Relaxed structures: I4/mmm In(101) on P-6m2 ZrTe(10-11)

12 cells of In(101) on 6 of ZrTe(10-11), with [11-1] along [10-1-2]; the film is strained by +1.8% and −1.1% in the plane and −0.4% along its normal. The learned potential PET-MAD placed the film on the substrate, for up to three pairs of terminations. DFT then relaxed up to 6 Å on each side of the interface, with the rest of the substrate held and the rest of the film rigid, and the same atoms of each slab alone.

The interface (In60Te30Zr30), relaxed in r2SCAN+rVV10:
120
Lattice="0 10.149 0 -11.3561 0 0 0 0 38.4" pbc="T T F"
Te -9.466 3.917 7.325
Te -5.681 3.917 7.325
Te -1.895 3.917 7.325
Te -7.573 8.992 7.325
Te -3.788 8.992 7.325
Te -0.003 8.992 7.325
Zr -7.571 1.85 8.075
Zr -3.785 1.85 8.075
Zr 0 1.85 8.075
Zr -9.464 6.924 8.075
Zr -5.678 6.924 8.075
Zr -1.893 6.924 8.075
Te -9.463 0.879 9.999
Te -5.677 0.879 9.999
Te -1.892 0.879 9.999
Te -7.57 5.954 9.999
Te -3.785 5.954 9.999
Te 0.001 5.954 9.999
Zr -9.463 3.757 10.311
Zr -5.677 3.757 10.311
Zr -1.892 3.757 10.311
Zr -7.57 8.832 10.311
Zr -3.784 8.832 10.311
Zr 0.001 8.832 10.311
Te -7.571 3.023 12.473
Te -3.785 3.023 12.473
Te 0 3.023 12.473
Te -9.463 8.098 12.473
Te -5.678 8.098 12.473
Te -1.893 8.098 12.473
Zr -9.463 0.839 12.89
Zr -5.678 0.839 12.89
Zr -1.893 0.839 12.89
Zr -7.571 5.913 12.89
Zr -3.785 5.913 12.89
Zr 0 5.913 12.89
Te -11.354 0.095 14.974
Te -7.571 0.095 14.95
Te -3.787 0.095 14.964
Te -9.467 5.17 14.976
Te -5.677 5.171 14.969
Te -1.893 5.167 14.95
Zr -7.574 2.974 15.42
Zr -3.786 2.97 15.425
Zr -0.001 2.969 15.425
Zr -9.467 8.045 15.426
Zr -5.679 8.048 15.425
Zr -1.892 8.045 15.42
Te -1.899 2.231 17.538
Te -7.567 7.318 17.538
Te -9.453 2.268 17.561
Te -5.686 2.285 17.55
Te -0.015 7.333 17.556
Te -3.78 7.355 17.557
Zr -7.558 0.05 17.819
Zr -1.915 5.107 17.82
Zr -11.32 0.037 17.883
Zr -3.827 0.048 17.86
Zr -9.492 5.117 17.886
Zr -5.642 5.128 17.873
In -0.168 3.923 19.954
In -3.69 4.069 20.048
In -9.291 9.018 19.952
In -5.812 9.151 20.036
In -7.543 4.223 20.105
In -1.898 9.267 20.081
In -3.981 1.286 20.674
In -5.464 6.403 20.732
In -1.862 6.435 20.691
In -11.14 1.159 20.81
In -7.548 1.393 20.766
In -9.722 6.26 20.798
In -5.882 3.348 22.806
In -3.537 8.376 22.773
In -0.466 3.357 23.03
In -8.962 8.463 23.005
In -6.046 0.066 23.111
In -8.786 4.583 23.08
In -3.342 5.149 23.115
In -0.722 9.689 23.148
In -9.269 1.436 23.234
In -0.23 6.509 23.189
In -3.051 1.722 23.336
In -6.455 6.824 23.39
In -11.16 1.667 25.789
In -5.482 1.667 25.789
In -8.321 3.358 25.789
In -2.643 3.358 25.789
In -11.16 5.05 25.789
In -5.482 5.05 25.789
In -8.321 6.741 25.789
In -2.643 6.741 25.789
In -11.16 8.433 25.789
In -5.482 8.433 25.789
In -8.321 10.125 25.789
In -2.643 10.125 25.789
In -7.387 1.679 28.404
In -1.709 1.679 28.404
In -10.226 3.37 28.404
In -4.548 3.37 28.404
In -7.387 5.062 28.404
In -1.709 5.062 28.404
In -10.226 6.753 28.404
In -4.548 6.753 28.404
In -7.387 8.445 28.404
In -1.709 8.445 28.404
In -10.226 10.136 28.404
In -4.548 10.136 28.404
In -6.459 0.008 31.101
In -0.781 0.008 31.101
In -9.298 1.699 31.101
In -3.62 1.699 31.101
In -6.459 3.391 31.101
In -0.781 3.391 31.101
In -9.298 5.082 31.101
In -3.62 5.082 31.101
In -6.459 6.774 31.101
In -0.781 6.774 31.101
In -9.298 8.465 31.101
In -3.62 8.465 31.101

The strained slab of I4/mmm In(101) alone (In60), relaxed in r2SCAN+rVV10:
60
Lattice="0 10.149 0 -11.3561 0 0 0 0 24" pbc="T T F"
In -9.976 0.055 6.689
In -4.299 0.057 6.69
In -7.135 1.742 6.689
In -1.46 1.754 6.69
In -9.977 3.434 6.689
In -4.299 3.442 6.689
In -7.136 5.126 6.689
In -1.462 5.138 6.688
In -9.977 6.813 6.686
In -4.3 6.83 6.691
In -7.142 8.509 6.689
In -1.458 8.521 6.689
In -6.14 0.045 9.388
In -0.462 0.052 9.389
In -8.978 1.737 9.388
In -3.301 1.742 9.388
In -6.141 3.428 9.389
In -0.46 3.433 9.387
In -8.978 5.12 9.388
In -3.301 5.121 9.389
In -6.139 6.814 9.388
In -0.462 6.814 9.387
In -8.98 8.5 9.388
In -3.298 8.507 9.389
In -8.162 0.055 11.989
In -2.484 0.055 11.989
In -11.001 1.747 11.989
In -5.323 1.747 11.989
In -8.162 3.438 11.989
In -2.484 3.438 11.989
In -11.001 5.13 11.989
In -5.323 5.13 11.989
In -8.162 6.821 11.989
In -2.484 6.821 11.989
In -11.001 8.513 11.989
In -5.323 8.513 11.989
In -10.067 0.067 14.604
In -4.389 0.067 14.604
In -7.228 1.758 14.604
In -1.55 1.758 14.604
In -10.067 3.45 14.604
In -4.389 3.45 14.604
In -7.228 5.141 14.604
In -1.55 5.141 14.604
In -10.067 6.833 14.604
In -4.389 6.833 14.604
In -7.228 8.524 14.604
In -1.55 8.524 14.604
In -6.3 0.087 17.301
In -0.622 0.087 17.301
In -9.139 1.779 17.301
In -3.461 1.779 17.301
In -6.3 3.47 17.301
In -0.622 3.47 17.301
In -9.139 5.162 17.301
In -3.461 5.162 17.301
In -6.3 6.853 17.301
In -0.622 6.853 17.301
In -9.139 8.545 17.301
In -3.461 8.545 17.301
